Relaxed crystal structures

TlBS3 (P21/c), relaxed in PBE:
{"group": "P2_1/c", "cell": {"a": 7.086, "b": 12.319, "c": 5.844, "beta": 113.45}, "sites": [["Tl", "4e", 0.2512, 0.0953, 0.2584], ["B", "4e", 0.2079, 0.7311, 0.1585], ["S", "4e", 0.0456, 0.6994, 0.8156], ["S", "4e", 0.3183, 0.6009, 0.3433], ["S", "4e", 0.448, 0.6827, 0.6847]]}

TlBiS2 (R-3m), relaxed in PBE:
{"group": "R-3m", "cell": {"a": 4.157, "c": 22.355}, "sites": [["Tl", "3a", 0, 0, 0], ["Bi", "3b", 0, 0, 0.5], ["S", "6c", 0, 0, 0.2368]]}

TlBiSe2 (R-3m), relaxed in PBE:
{"group": "R-3m", "cell": {"a": 4.315, "c": 22.949}, "sites": [["Tl", "3a", 0, 0, 0], ["Bi", "3b", 0, 0, 0.5], ["Se", "6c", 0, 0, 0.2387]]}

TlCuZrSe3 (Cmcm), relaxed in PBE:
{"group": "Cmcm", "cell": {"a": 3.878, "b": 14.943, "c": 10.187}, "sites": [["Tl", "4c", 0, 0.7529, 0.25], ["Cu", "4c", 0, 0.4666, 0.25], ["Zr", "4a", 0, 0, 0], ["Se", "8f", 0, 0.3763, 0.052], ["Se", "4c", 0, 0.0677, 0.25]]}

TlPd2Se3 (P-3m1), relaxed in PBE:
{"group": "P-3m1", "cell": {"a": 7.507, "c": 6.062}, "sites": [["Tl", "2d", "1/3", "2/3", 0.3565], ["Pd", "1a", 0, 0, 0], ["Pd", "3e", 0.5, 0, 0], ["Se", "6i", 0.8302, 0.1698, 0.2078]]}

K2NaTlAs2 (Ibam), relaxed in PBE:
{"group": "Ibam", "cell": {"a": 6.817, "b": 15.672, "c": 7.004}, "sites": [["Tl", "4a", 0, 0, 0.25], ["Na", "4b", 0.5, 0, 0.25], ["As", "8j", 0.2255, 0.1042, 0], ["K", "8j", 0.7474, 0.1745, 0]]}

Cs2NaTlAs2 (Ibam), relaxed in PBE:
{"group": "Ibam", "cell": {"a": 7.108, "b": 16.99, "c": 7.122}, "sites": [["Tl", "4a", 0, 0, 0.25], ["Na", "4b", 0.5, 0, 0.25], ["As", "8j", 0.2226, 0.0927, 0], ["Cs", "8j", 0.7414, 0.1714, 0]]}

KPtTl (P63/mmc), relaxed in PBE:
{"group": "P6_3/mmc", "cell": {"a": 4.71, "c": 9.807}, "sites": [["K", "2a", 0, 0, 0], ["Pt", "2c", "1/3", "2/3", 0.25], ["Tl", "2d", "1/3", "2/3", 0.75]]}

TlScTe2 (R-3m), relaxed in PBE:
{"group": "R-3m", "cell": {"a": 4.269, "c": 24.435}, "sites": [["Tl", "3a", 0, 0, 0], ["Sc", "3b", 0, 0, 0.5], ["Te", "6c", 0, 0, 0.234]]}

TlPd2S3 (P-3m1), relaxed in PBE:
{"group": "P-3m1", "cell": {"a": 7.143, "c": 6.163}, "sites": [["Tl", "2d", "1/3", "2/3", 0.3863], ["Pd", "1a", 0, 0, 0], ["Pd", "3e", 0.5, 0, 0], ["S", "6i", 0.8299, 0.1701, 0.1925]]}

TlPt2Se3 (P-3m1), relaxed in PBE:
{"group": "P-3m1", "cell": {"a": 7.553, "c": 6.156}, "sites": [["Tl", "2d", "1/3", "2/3", 0.3434], ["Pt", "1a", 0, 0, 0], ["Pt", "3e", 0.5, 0, 0], ["Se", "6i", 0.8301, 0.1699, 0.2017]]}

TlGaTe2 (I4/mcm), relaxed in PBE:
{"group": "I4/mcm", "cell": {"a": 8.647, "c": 6.929}, "sites": [["Tl", "4a", 0, 0, 0.25], ["Ga", "4b", 0, 0.5, 0.25], ["Te", "8h", 0.1677, 0.6677, 0]]}

TlAlTe2 (I4/mcm), relaxed in PBE:
{"group": "I4/mcm", "cell": {"a": 8.694, "c": 6.881}, "sites": [["Tl", "4a", 0, 0, 0.25], ["Al", "4b", 0, 0.5, 0.25], ["Te", "8h", 0.1657, 0.6657, 0]]}
